Relaxed structures: P-4m2 InGaSb2(100) [zincblende (110)] on P-6c2 BaTiSi3O9(0001)

5 cells of InGaSb2(100) on 4 of BaTiSi3O9(0001), with [001] along [11-20]; the film is strained by +3.8% and +3.4% in the plane and −2.1% along its normal. The learned potential PET-MAD placed the film on the substrate, for up to three pairs of terminations. DFT then relaxed up to 6 Å on each side of the interface, with the rest of the substrate held and the rest of the film rigid, and the same atoms of each slab alone.

The interface (16 Ba, 25 Ga, 25 In, 144 O, 50 Sb, 48 Si and 16 Ti atoms), relaxed in r2SCAN+rVV10:
324
Lattice="6.6303 0 0 0 22.9682 0 0 0 53.76" pbc="T T F"
O 3.287 9.592 6.608
O 3.287 21.076 6.608
O 6.511 2.586 6.705
O 6.511 14.07 6.705
O 5.566 5.208 6.892
O 5.566 16.692 6.892
Ti 6.35 3.944 7.812
Ti 6.35 15.428 7.812
Ba 0.018 0.508 7.871
Ba 3.499 5.801 7.897
Ba 0.018 11.992 7.871
Ba 3.499 17.285 7.897
Ti 3.304 9.646 8.251
Ti 3.304 21.13 8.251
O 0.952 5.213 8.864
O 4.174 11.181 8.924
O 0.952 16.697 8.864
O 4.174 22.665 8.924
O 4.8 3.751 8.962
O 4.162 8.155 9.004
O 1.562 9.628 8.958
O 4.8 15.235 8.962
O 4.162 19.639 9.004
O 1.562 21.112 8.958
O 0.729 2.524 9.165
O 0.729 14.008 9.165
Si 0.567 5.941 10.24
Si 0.567 17.425 10.24
O 5.629 6.492 10.273
O 1.503 7.313 10.316
O 5.629 17.976 10.273
O 1.503 18.797 10.316
Si 3.819 0.321 10.393
O 2.272 0.823 10.398
Si 4.476 3.18 10.422
Si 4.982 7.986 10.401
Si 1.152 8.904 10.358
Si 3.819 11.805 10.393
O 2.272 12.307 10.398
Si 4.476 14.664 10.422
Si 4.982 19.47 10.401
Si 1.152 20.388 10.358
O 4.835 1.585 10.538
Si 1.607 2.352 10.466
O 6.168 9.096 10.471
O 4.835 13.069 10.538
Si 1.607 13.836 10.466
O 6.168 20.58 10.471
O 2.867 3.378 10.608
O 2.867 14.862 10.608
O 0.883 5.139 11.607
O 4.175 10.841 11.622
O 0.883 16.623 11.607
O 4.175 22.325 11.622
O 5.099 3.976 11.659
O 4.054 8.08 11.7
O 1.754 9.635 11.652
O 5.099 15.46 11.659
O 4.054 19.564 11.7
O 1.754 21.119 11.652
O 0.744 2.346 11.822
O 0.744 13.83 11.822
Ba 0 0 12.799
Ti 0 3.828 12.799
Ba 3.315 5.742 12.799
Ti 3.315 9.57 12.799
Ba 0 11.484 12.799
Ti 0 15.312 12.799
Ba 3.315 17.226 12.799
Ti 3.315 21.054 12.799
O 5.883 2.409 13.903
O 1.603 3.89 13.903
O 5.775 5.185 13.903
O 2.568 8.151 13.903
O 4.918 9.633 13.903
O 2.46 10.927 13.903
O 5.883 13.893 13.903
O 1.603 15.375 13.903
O 5.775 16.669 13.903
O 2.568 19.635 13.903
O 4.918 21.117 13.903
O 2.46 22.411 13.903
Si 2.817 0.252 15.245
O 4.362 0.796 15.245
O 1.823 1.566 15.245
Si 5.003 2.313 15.245
Si 2.125 3.176 15.245
O 3.76 3.38 15.245
Si 6.132 5.994 15.245
O 1.047 6.538 15.245
O 5.138 7.308 15.245
Si 1.688 8.056 15.245
Si 5.44 8.918 15.245
O 0.445 9.122 15.245
Si 2.817 11.736 15.245
O 4.362 12.28 15.245
O 1.823 13.05 15.245
Si 5.003 13.798 15.245
Si 2.125 14.66 15.245
O 3.76 14.864 15.245
Si 6.132 17.478 15.245
O 1.047 18.022 15.245
O 5.138 18.792 15.245
Si 1.688 19.54 15.245
Si 5.44 20.402 15.245
O 0.445 20.606 15.245
O 5.883 2.409 16.587
O 1.603 3.89 16.587
O 5.775 5.185 16.587
O 2.568 8.151 16.587
O 4.918 9.633 16.587
O 2.46 10.927 16.587
O 5.883 13.893 16.587
O 1.603 15.375 16.587
O 5.775 16.669 16.587
O 2.568 19.635 16.587
O 4.918 21.117 16.587
O 2.46 22.411 16.587
Ba 0 0 17.691
Ti 0 3.828 17.691
Ba 3.315 5.742 17.691
Ti 3.315 9.57 17.691
Ba 0 11.484 17.691
Ti 0 15.312 17.691
Ba 3.315 17.226 17.691
Ti 3.315 21.054 17.691
O 0.747 2.409 18.795
O 5.028 3.89 18.795
O 0.855 5.185 18.795
O 4.062 8.151 18.795
O 1.713 9.633 18.795
O 4.171 10.927 18.795
O 0.747 13.893 18.795
O 5.028 15.375 18.795
O 0.855 16.669 18.795
O 4.062 19.635 18.795
O 1.713 21.117 18.795
O 4.171 22.411 18.795
Si 3.813 0.252 20.137
O 2.268 0.796 20.137
O 4.807 1.566 20.137
Si 1.627 2.313 20.137
Si 4.505 3.176 20.137
O 2.871 3.38 20.137
Si 0.498 5.994 20.137
O 5.583 6.538 20.137
O 1.492 7.308 20.137
Si 4.942 8.056 20.137
Si 1.19 8.918 20.137
O 6.186 9.122 20.137
Si 3.813 11.736 20.137
O 2.268 12.28 20.137
O 4.807 13.05 20.137
Si 1.627 13.798 20.137
Si 4.505 14.66 20.137
O 2.871 14.864 20.137
Si 0.498 17.478 20.137
O 5.583 18.022 20.137
O 1.492 18.792 20.137
Si 4.942 19.54 20.137
Si 1.19 20.402 20.137
O 6.186 20.606 20.137
O 1.754 9.64 21.425
O 4.258 10.9 21.401
O 0.701 13.861 21.439
O 0.761 2.442 21.491
O 5.073 3.871 21.508
O 0.841 5.235 21.508
O 4.107 8.163 21.494
O 5.016 15.303 21.528
O 0.78 16.637 21.517
O 4.046 19.64 21.483
O 1.693 21.077 21.513
O 4.146 22.41 21.479
Ba 6.621 11.459 22.329
Ti 3.35 9.637 22.455
Ba 6.613 0.042 22.609
Ti 0.125 3.886 22.633
Ti 0 15.188 22.615
Ti 3.287 21.096 22.61
Ba 3.284 17.21 22.732
Ba 3.575 5.814 22.801
O 2.377 11.101 23.34
O 1.826 3.94 23.515
O 1.637 15.044 23.643
O 4.915 21.194 23.608
O 2.789 8.269 23.671
O 2.427 22.5 23.676
O 6.054 2.479 23.828
O 4.681 9.975 23.761
O 5.883 13.551 23.8
O 0.368 9.27 23.934
O 5.713 16.304 23.88
O 2.755 19.715 23.95
O 6.141 5.263 24.022
O 1.053 17.924 24.586
O 5.196 7.521 24.665
Si 1.652 8.65 24.688
Si 5.572 9.106 24.74
O 5.164 18.681 24.655
Si 5.421 20.301 24.831
O 0.415 20.515 24.786
O 4.333 0.849 24.94
Si 2.625 11.44 24.868
Si 6.163 17.407 24.943
Si 2.754 0.378 25.014
O 1.892 1.78 25.024
Si 2.247 3.371 24.965
O 3.893 3.493 24.984
Si 2.137 14.365 25.029
O 3.773 14.464 25.048
Si 5.029 2.332 25.05
Si 4.94 13.331 25.082
Si 1.619 19.435 25.052
Si 6.311 6.393 25.173
O 4.131 11.901 25.218
O 1.725 12.756 25.225
O 1.161 7.209 25.253
O 2.101 10.013 25.681
O 1.678 4.289 26.127
O 5.841 9.567 26.258
O 1.605 15.213 26.252
O 4.866 20.806 26.253
O 2.308 22.59 26.356
Ga 0.521 10.375 27.275
Sb 6.016 2.21 27.424
Sb 5.97 12.79 27.436
Sb 6.085 17.06 27.511
Ga 1.27 19.105 27.47
Ga 0.999 0.094 27.566
Sb 6.199 6.646 27.732
Ga 0.79 4.362 27.75
Ga 0.846 14.885 27.882
Sb 6.038 20.986 27.866
In 3.934 7.121 29.293
Sb 2.248 9.612 29.3
In 4.04 11.945 29.428
In 4.216 2.564 29.602
In 4.174 16.681 29.604
Sb 2.447 4.762 29.746
Sb 2.401 0.408 29.778
Sb 2.542 14.365 29.78
Sb 2.474 18.896 29.772
In 4.094 21.164 29.864
Sb 5.815 7.333 31.619
Ga 0.798 9.597 31.683
Sb 5.894 11.908 31.667
Sb 5.958 2.711 31.807
Ga 0.771 5.04 31.806
Ga 0.804 14.211 31.81
Sb 5.973 16.527 31.775
Ga 0.8 18.803 31.84
Ga 0.799 0.463 31.875
Sb 6.022 21.121 31.885
Sb 2.407 0.432 33.953
In 4.124 2.727 33.956
Sb 2.407 5.026 33.953
In 4.124 7.32 33.956
Sb 2.407 9.62 33.953
In 4.124 11.914 33.956
Sb 2.407 14.213 33.953
In 4.124 16.508 33.956
Sb 2.407 18.807 33.953
In 4.124 21.101 33.956
Ga 0.82 0.431 36.129
Sb 5.946 2.728 36.13
Ga 0.82 5.025 36.129
Sb 5.946 7.322 36.13
Ga 0.82 9.619 36.129
Sb 5.946 11.915 36.13
Ga 0.82 14.212 36.129
Sb 5.946 16.509 36.13
Ga 0.82 18.806 36.129
Sb 5.946 21.103 36.13
Sb 2.407 0.432 38.304
In 4.124 2.727 38.306
Sb 2.407 5.026 38.304
In 4.124 7.32 38.306
Sb 2.407 9.62 38.304
In 4.124 11.914 38.306
Sb 2.407 14.213 38.304
In 4.124 16.508 38.306
Sb 2.407 18.807 38.304
In 4.124 21.101 38.306
Ga 0.82 0.431 40.48
Sb 5.946 2.728 40.481
Ga 0.82 5.025 40.48
Sb 5.946 7.322 40.481
Ga 0.82 9.619 40.48
Sb 5.946 11.915 40.481
Ga 0.82 14.212 40.48
Sb 5.946 16.509 40.481
Ga 0.82 18.806 40.48
Sb 5.946 21.103 40.481
Sb 2.407 0.432 42.654
In 4.124 2.727 42.657
Sb 2.407 5.026 42.654
In 4.124 7.32 42.657
Sb 2.407 9.62 42.654
In 4.124 11.914 42.657
Sb 2.407 14.213 42.654
In 4.124 16.508 42.657
Sb 2.407 18.807 42.654
In 4.124 21.101 42.657
Sb 6.004 2.726 44.83
Sb 6.004 7.319 44.83
Sb 6.004 11.913 44.83
Sb 6.004 16.507 44.83
Sb 6.004 21.1 44.83
Ga 0.857 0.429 44.87
Ga 0.857 5.023 44.87
Ga 0.857 9.616 44.87
Ga 0.857 14.21 44.87
Ga 0.857 18.803 44.87
In 3.682 2.721 46.402
In 3.682 7.314 46.402
In 3.682 11.908 46.402
In 3.682 16.502 46.402
In 3.682 21.095 46.402
Sb 2.254 0.422 47.15
Sb 2.254 5.016 47.15
Sb 2.254 9.61 47.15
Sb 2.254 14.203 47.15
Sb 2.254 18.797 47.15

The strained slab of P-4m2 InGaSb2(100) [zincblende (110)] alone (25 Ga, 25 In and 50 Sb atoms), relaxed in r2SCAN+rVV10:
100
Lattice="6.6303 0 0 0 22.9682 0 0 0 33.6" pbc="T T F"
Sb 5.816 2.748 6.803
Sb 5.816 7.341 6.803
Sb 5.817 11.935 6.804
Sb 5.817 16.529 6.804
Sb 5.817 21.123 6.803
Ga 0.352 0.452 7.638
Ga 0.352 5.045 7.638
Ga 0.351 9.638 7.638
Ga 0.352 14.232 7.638
Ga 0.352 18.827 7.638
In 4.149 2.75 9.128
In 4.149 7.343 9.128
In 4.149 11.937 9.129
In 4.15 16.531 9.129
In 4.15 21.125 9.128
Sb 2.438 0.453 9.282
Sb 2.437 5.047 9.283
Sb 2.437 9.64 9.283
Sb 2.438 14.234 9.283
Sb 2.438 18.828 9.283
Ga 0.798 0.453 11.436
Sb 5.912 2.75 11.384
Ga 0.797 5.047 11.437
Sb 5.912 7.343 11.384
Ga 0.797 9.64 11.437
Sb 5.912 11.937 11.384
Ga 0.798 14.234 11.437
Sb 5.913 16.531 11.385
Ga 0.798 18.828 11.436
Sb 5.912 21.124 11.384
Sb 2.397 0.452 13.59
In 4.115 2.746 13.593
Sb 2.397 5.046 13.59
In 4.115 7.34 13.593
Sb 2.397 9.639 13.59
In 4.115 11.934 13.593
Sb 2.397 14.233 13.59
In 4.115 16.527 13.593
Sb 2.397 18.827 13.59
In 4.115 21.121 13.593
Ga 0.811 0.451 15.766
Sb 5.936 2.748 15.767
Ga 0.811 5.045 15.766
Sb 5.936 7.342 15.767
Ga 0.811 9.639 15.766
Sb 5.936 11.935 15.767
Ga 0.811 14.232 15.766
Sb 5.936 16.529 15.767
Ga 0.811 18.826 15.766
Sb 5.936 21.123 15.767
Sb 2.397 0.452 17.941
In 4.115 2.746 17.943
Sb 2.397 5.046 17.941
In 4.115 7.34 17.943
Sb 2.397 9.639 17.941
In 4.115 11.934 17.943
Sb 2.397 14.233 17.941
In 4.115 16.527 17.943
Sb 2.397 18.827 17.941
In 4.115 21.121 17.943
Ga 0.811 0.451 20.116
Sb 5.936 2.748 20.118
Ga 0.811 5.045 20.116
Sb 5.936 7.342 20.118
Ga 0.811 9.639 20.116
Sb 5.936 11.935 20.118
Ga 0.811 14.232 20.116
Sb 5.936 16.529 20.118
Ga 0.811 18.826 20.116
Sb 5.936 21.123 20.118
Sb 2.397 0.452 22.291
In 4.115 2.746 22.294
Sb 2.397 5.046 22.291
In 4.115 7.34 22.294
Sb 2.397 9.639 22.291
In 4.115 11.934 22.294
Sb 2.397 14.233 22.291
In 4.115 16.527 22.294
Sb 2.397 18.827 22.291
In 4.115 21.121 22.294
Ga 0.848 0.449 24.507
Sb 5.995 2.745 24.467
Ga 0.848 5.042 24.507
Sb 5.995 7.339 24.467
Ga 0.848 9.636 24.507
Sb 5.995 11.933 24.467
Ga 0.848 14.23 24.507
Sb 5.995 16.526 24.467
Ga 0.848 18.823 24.507
Sb 5.995 21.12 24.467
In 3.673 2.74 26.039
In 3.673 7.334 26.039
In 3.673 11.928 26.039
In 3.673 16.521 26.039
In 3.673 21.115 26.039
Sb 2.244 0.442 26.787
Sb 2.244 5.036 26.787
Sb 2.244 9.629 26.787
Sb 2.244 14.223 26.787
Sb 2.244 18.817 26.787

The interface (16 Ba, 25 Ga, 25 In, 144 O, 50 Sb, 48 Si and 16 Ti atoms), relaxed in r2SCAN+rVV10:
324
Lattice="6.6303 0 0 0 22.9682 0 0 0 56" pbc="T T F"
O 3.287 9.592 7.613
O 3.287 21.076 7.613
O 6.511 2.586 7.71
O 6.511 14.07 7.71
O 5.566 5.208 7.897
O 5.566 16.692 7.897
Ti 6.35 3.944 8.816
Ti 6.35 15.428 8.816
Ba 0.018 0.508 8.876
Ba 3.499 5.801 8.902
Ba 0.018 11.992 8.876
Ba 3.499 17.285 8.902
Ti 3.304 9.646 9.256
Ti 3.304 21.13 9.256
O 0.952 5.213 9.868
O 4.174 11.181 9.929
O 0.952 16.697 9.868
O 4.174 22.665 9.929
O 4.8 3.751 9.967
O 4.162 8.155 10.008
O 1.562 9.628 9.963
O 4.8 15.235 9.967
O 4.162 19.639 10.008
O 1.562 21.112 9.963
O 0.729 2.524 10.17
O 0.729 14.008 10.17
Si 0.567 5.941 11.244
Si 0.567 17.425 11.244
O 5.629 6.492 11.277
O 1.503 7.313 11.321
O 5.629 17.976 11.277
O 1.503 18.797 11.321
Si 3.819 0.321 11.397
O 2.272 0.823 11.403
Si 4.476 3.18 11.426
Si 4.982 7.986 11.405
Si 1.152 8.904 11.363
Si 3.819 11.805 11.397
O 2.272 12.307 11.403
Si 4.476 14.664 11.426
Si 4.982 19.47 11.405
Si 1.152 20.388 11.363
O 4.835 1.585 11.543
Si 1.607 2.352 11.471
O 6.168 9.096 11.476
O 4.835 13.069 11.543
Si 1.607 13.836 11.471
O 6.168 20.58 11.476
O 2.867 3.378 11.612
O 2.867 14.862 11.612
O 0.883 5.139 12.611
O 4.175 10.841 12.626
O 0.883 16.623 12.611
O 4.175 22.325 12.626
O 5.099 3.976 12.664
O 4.054 8.08 12.705
O 1.754 9.635 12.656
O 5.099 15.46 12.664
O 4.054 19.564 12.705
O 1.754 21.119 12.656
O 0.744 2.346 12.826
O 0.744 13.83 12.826
Ba 0 0 13.804
Ti 0 3.828 13.804
Ba 3.315 5.742 13.804
Ti 3.315 9.57 13.804
Ba 0 11.484 13.804
Ti 0 15.312 13.804
Ba 3.315 17.226 13.804
Ti 3.315 21.054 13.804
O 5.883 2.409 14.908
O 1.603 3.89 14.908
O 5.775 5.185 14.908
O 2.568 8.151 14.908
O 4.918 9.633 14.908
O 2.46 10.927 14.908
O 5.883 13.893 14.908
O 1.603 15.375 14.908
O 5.775 16.669 14.908
O 2.568 19.635 14.908
O 4.918 21.117 14.908
O 2.46 22.411 14.908
Si 2.817 0.252 16.25
O 4.362 0.796 16.25
O 1.823 1.566 16.25
Si 5.003 2.313 16.25
Si 2.125 3.176 16.25
O 3.76 3.38 16.25
Si 6.132 5.994 16.25
O 1.047 6.538 16.25
O 5.138 7.308 16.25
Si 1.688 8.056 16.25
Si 5.44 8.918 16.25
O 0.445 9.122 16.25
Si 2.817 11.736 16.25
O 4.362 12.28 16.25
O 1.823 13.05 16.25
Si 5.003 13.798 16.25
Si 2.125 14.66 16.25
O 3.76 14.864 16.25
Si 6.132 17.478 16.25
O 1.047 18.022 16.25
O 5.138 18.792 16.25
Si 1.688 19.54 16.25
Si 5.44 20.402 16.25
O 0.445 20.606 16.25
O 5.883 2.409 17.592
O 1.603 3.89 17.592
O 5.775 5.185 17.592
O 2.568 8.151 17.592
O 4.918 9.633 17.592
O 2.46 10.927 17.592
O 5.883 13.893 17.592
O 1.603 15.375 17.592
O 5.775 16.669 17.592
O 2.568 19.635 17.592
O 4.918 21.117 17.592
O 2.46 22.411 17.592
Ba 0 0 18.696
Ti 0 3.828 18.696
Ba 3.315 5.742 18.696
Ti 3.315 9.57 18.696
Ba 0 11.484 18.696
Ti 0 15.312 18.696
Ba 3.315 17.226 18.696
Ti 3.315 21.054 18.696
O 0.747 2.409 19.8
O 5.028 3.89 19.8
O 0.855 5.185 19.8
O 4.062 8.151 19.8
O 1.713 9.633 19.8
O 4.171 10.927 19.8
O 0.747 13.893 19.8
O 5.028 15.375 19.8
O 0.855 16.669 19.8
O 4.062 19.635 19.8
O 1.713 21.117 19.8
O 4.171 22.411 19.8
Si 3.813 0.252 21.142
O 2.268 0.796 21.142
O 4.807 1.566 21.142
Si 1.627 2.313 21.142
Si 4.505 3.176 21.142
O 2.871 3.38 21.142
Si 0.498 5.994 21.142
O 5.583 6.538 21.142
O 1.492 7.308 21.142
Si 4.942 8.056 21.142
Si 1.19 8.918 21.142
O 6.186 9.122 21.142
Si 3.813 11.736 21.142
O 2.268 12.28 21.142
O 4.807 13.05 21.142
Si 1.627 13.798 21.142
Si 4.505 14.66 21.142
O 2.871 14.864 21.142
Si 0.498 17.478 21.142
O 5.583 18.022 21.142
O 1.492 18.792 21.142
Si 4.942 19.54 21.142
Si 1.19 20.402 21.142
O 6.186 20.606 21.142
O 0.681 2.382 22.433
O 1.722 21.148 22.425
O 4.245 22.38 22.401
O 5.021 3.812 22.54
O 0.776 5.159 22.531
O 4.066 8.167 22.496
O 1.699 9.608 22.509
O 4.181 10.919 22.474
O 0.743 13.905 22.486
O 5.08 15.339 22.52
O 0.834 16.72 22.517
O 4.084 19.636 22.48
Ti 3.32 21.116 23.439
Ba 6.594 22.957 23.382
Ti 0.016 3.71 23.638
Ti 3.303 9.621 23.602
Ti 0.15 15.348 23.632
Ba 3.304 5.699 23.742
Ba 6.614 11.496 23.673
Ba 3.59 17.294 23.781
O 1.878 15.344 24.438
O 2.352 22.554 24.368
O 1.697 3.493 24.582
O 2.481 11.083 24.634
O 2.737 19.709 24.622
O 4.854 9.708 24.735
O 4.659 21.431 24.693
O 2.709 8.2 24.835
O 5.874 2.072 24.903
O 5.731 4.816 24.934
O 6.139 13.969 24.897
O 0.334 20.752 24.961
O 6.195 16.713 25.077
O 1.031 6.44 25.634
O 5.19 18.959 25.589
Si 1.643 20.137 25.669
Si 5.506 20.569 25.713
O 5.147 7.19 25.76
O 0.409 9.037 25.782
Si 5.421 8.811 25.933
Si 2.284 14.862 25.924
O 3.931 15.007 25.938
Si 2.609 22.884 25.902
Si 2.108 2.853 26.028
Si 6.155 5.906 26.031
Si 1.626 7.962 25.988
Si 2.838 11.858 26.012
O 4.418 12.367 25.984
O 1.972 13.268 26.113
Si 5.073 13.866 26.086
O 4.119 0.379 26.23
Si 4.924 1.809 26.174
O 3.748 2.943 26.198
Si 6.319 17.896 26.165
O 1.712 1.239 26.251
O 1.144 18.719 26.31
O 2.137 21.425 26.677
O 1.696 15.864 26.995
O 1.424 3.759 27.122
O 5.596 21.047 27.213
O 2.421 11.015 27.297
O 4.947 9.286 27.4
Sb 6.036 1.054 28.544
In 1.609 7.668 28.539
Sb 5.975 13.994 28.55
In 0.542 21.309 28.598
Sb 6.14 5.622 28.659
In 1.077 11.784 28.665
Sb 6.203 18.436 28.811
In 1.095 16.122 28.945
Sb 6.092 9.525 29.027
In 0.936 3.289 29.065
Sb 2.86 21.226 30.453
Ga 4.388 0.608 30.602
Ga 4.445 5.302 30.734
Ga 4.323 18.807 30.651
Sb 3.039 2.976 30.807
Sb 2.873 11.962 30.813
Ga 4.446 14.126 30.765
Sb 2.936 7.499 30.928
Sb 3.031 16.418 30.862
Ga 4.354 9.744 30.973
Sb 5.995 0.52 32.834
Sb 5.98 18.941 32.848
In 1.172 21.215 32.795
In 1.113 2.816 32.906
Sb 6.023 5.118 32.91
Sb 6.027 14.296 32.923
In 1.07 16.626 32.921
In 1.03 7.412 32.991
Sb 6.053 9.75 33.006
In 1.092 12.043 32.977
Ga 4.426 0.536 35.088
Sb 2.921 2.833 35.089
Ga 4.426 5.13 35.088
Sb 2.921 7.427 35.089
Ga 4.426 9.724 35.088
Sb 2.921 12.02 35.089
Ga 4.426 14.317 35.088
Sb 2.921 16.614 35.089
Ga 4.426 18.911 35.088
Sb 2.921 21.208 35.089
Sb 6.012 0.537 37.262
In 1.099 2.832 37.265
Sb 6.012 5.131 37.262
In 1.099 7.425 37.265
Sb 6.012 9.724 37.262
In 1.099 12.019 37.265
Sb 6.012 14.318 37.262
In 1.099 16.612 37.265
Sb 6.012 18.912 37.262
In 1.099 21.206 37.265
Ga 4.426 0.536 39.438
Sb 2.921 2.833 39.439
Ga 4.426 5.13 39.438
Sb 2.921 7.427 39.439
Ga 4.426 9.724 39.438
Sb 2.921 12.02 39.439
Ga 4.426 14.317 39.438
Sb 2.921 16.614 39.439
Ga 4.426 18.911 39.438
Sb 2.921 21.208 39.439
Sb 6.012 0.537 41.613
In 1.099 2.832 41.615
Sb 6.012 5.131 41.613
In 1.099 7.425 41.615
Sb 6.012 9.724 41.613
In 1.099 12.019 41.615
Sb 6.012 14.318 41.613
In 1.099 16.612 41.615
Sb 6.012 18.912 41.613
In 1.099 21.206 41.615
Ga 4.426 0.536 43.788
Sb 2.921 2.833 43.789
Ga 4.426 5.13 43.788
Sb 2.921 7.427 43.789
Ga 4.426 9.724 43.788
Sb 2.921 12.02 43.789
Ga 4.426 14.317 43.788
Sb 2.921 16.614 43.789
Ga 4.426 18.911 43.788
Sb 2.921 21.208 43.789
Sb 6.075 0.537 45.919
Sb 6.075 5.131 45.919
Sb 6.075 9.724 45.919
Sb 6.075 14.318 45.919
Sb 6.075 18.912 45.919
In 1.161 2.835 46.056
In 1.161 7.428 46.056
In 1.161 12.022 46.056
In 1.161 16.616 46.056
In 1.161 21.209 46.056
Ga 3.998 0.531 47.557
Ga 3.998 5.125 47.557
Ga 3.998 9.719 47.557
Ga 3.998 14.312 47.557
Ga 3.998 18.906 47.557
Sb 2.823 2.827 48.381
Sb 2.823 7.421 48.381
Sb 2.823 12.014 48.381
Sb 2.823 16.608 48.381
Sb 2.823 21.202 48.381

The strained slab of P-4m2 InGaSb2(100) [zincblende (110)] alone (25 Ga, 25 In and 50 Sb atoms), relaxed in r2SCAN+rVV10:
100
Lattice="6.6303 0 0 0 22.9682 0 0 0 33.6" pbc="T T F"
Sb 5.828 0.531 6.825
Sb 5.826 5.124 6.824
Sb 5.828 9.717 6.826
Sb 5.827 14.31 6.826
Sb 5.828 18.905 6.827
In 0.648 2.828 7.543
In 0.648 7.419 7.543
In 0.649 12.014 7.543
In 0.648 16.607 7.544
In 0.649 21.202 7.543
Ga 4.459 0.532 9.112
Sb 2.961 2.829 9.112
Ga 4.459 5.125 9.111
Sb 2.961 7.422 9.113
Ga 4.458 9.719 9.113
Sb 2.961 12.015 9.113
Ga 4.458 14.313 9.113
Sb 2.961 16.61 9.113
Ga 4.458 18.907 9.113
Sb 2.961 21.204 9.113
Sb 5.999 0.533 11.325
In 1.101 2.83 11.305
Sb 5.999 5.127 11.325
In 1.101 7.424 11.305
Sb 6 9.72 11.325
In 1.101 12.018 11.305
Sb 5.999 14.314 11.325
In 1.1 16.611 11.305
Sb 6 18.908 11.325
In 1.101 21.205 11.305
Ga 4.416 0.532 13.491
Sb 2.911 2.829 13.492
Ga 4.416 5.126 13.491
Sb 2.911 7.423 13.492
Ga 4.416 9.72 13.491
Sb 2.911 12.016 13.492
Ga 4.416 14.313 13.491
Sb 2.911 16.61 13.492
Ga 4.416 18.907 13.491
Sb 2.911 21.204 13.492
Sb 6.002 0.533 15.665
In 1.089 2.828 15.668
Sb 6.002 5.127 15.665
In 1.089 7.421 15.668
Sb 6.002 9.72 15.665
In 1.089 12.015 15.668
Sb 6.002 14.314 15.665
In 1.089 16.608 15.668
Sb 6.002 18.908 15.665
In 1.089 21.202 15.668
Ga 4.416 0.532 17.841
Sb 2.911 2.829 17.842
Ga 4.416 5.126 17.841
Sb 2.911 7.423 17.842
Ga 4.416 9.72 17.841
Sb 2.911 12.016 17.842
Ga 4.416 14.313 17.841
Sb 2.911 16.61 17.842
Ga 4.416 18.907 17.841
Sb 2.911 21.204 17.842
Sb 6.002 0.533 20.016
In 1.089 2.828 20.018
Sb 6.002 5.127 20.016
In 1.089 7.421 20.018
Sb 6.002 9.72 20.016
In 1.089 12.015 20.018
Sb 6.002 14.314 20.016
In 1.089 16.608 20.018
Sb 6.002 18.908 20.016
In 1.089 21.202 20.018
Ga 4.416 0.532 22.192
Sb 2.911 2.829 22.193
Ga 4.416 5.126 22.192
Sb 2.911 7.423 22.193
Ga 4.416 9.72 22.192
Sb 2.911 12.016 22.193
Ga 4.416 14.313 22.192
Sb 2.911 16.61 22.193
Ga 4.416 18.907 22.192
Sb 2.911 21.204 22.193
Sb 6.065 0.533 24.322
Sb 6.065 5.127 24.322
Sb 6.065 9.72 24.322
Sb 6.065 14.314 24.322
Sb 6.065 18.908 24.322
In 1.151 2.831 24.459
In 1.151 7.424 24.459
In 1.151 12.018 24.459
In 1.151 16.611 24.459
In 1.151 21.205 24.459
Ga 3.988 0.527 25.96
Ga 3.988 5.121 25.96
Ga 3.988 9.715 25.96
Ga 3.988 14.308 25.96
Ga 3.988 18.902 25.96
Sb 2.813 2.823 26.784
Sb 2.813 7.417 26.784
Sb 2.813 12.011 26.784
Sb 2.813 16.604 26.784
Sb 2.813 21.198 26.784
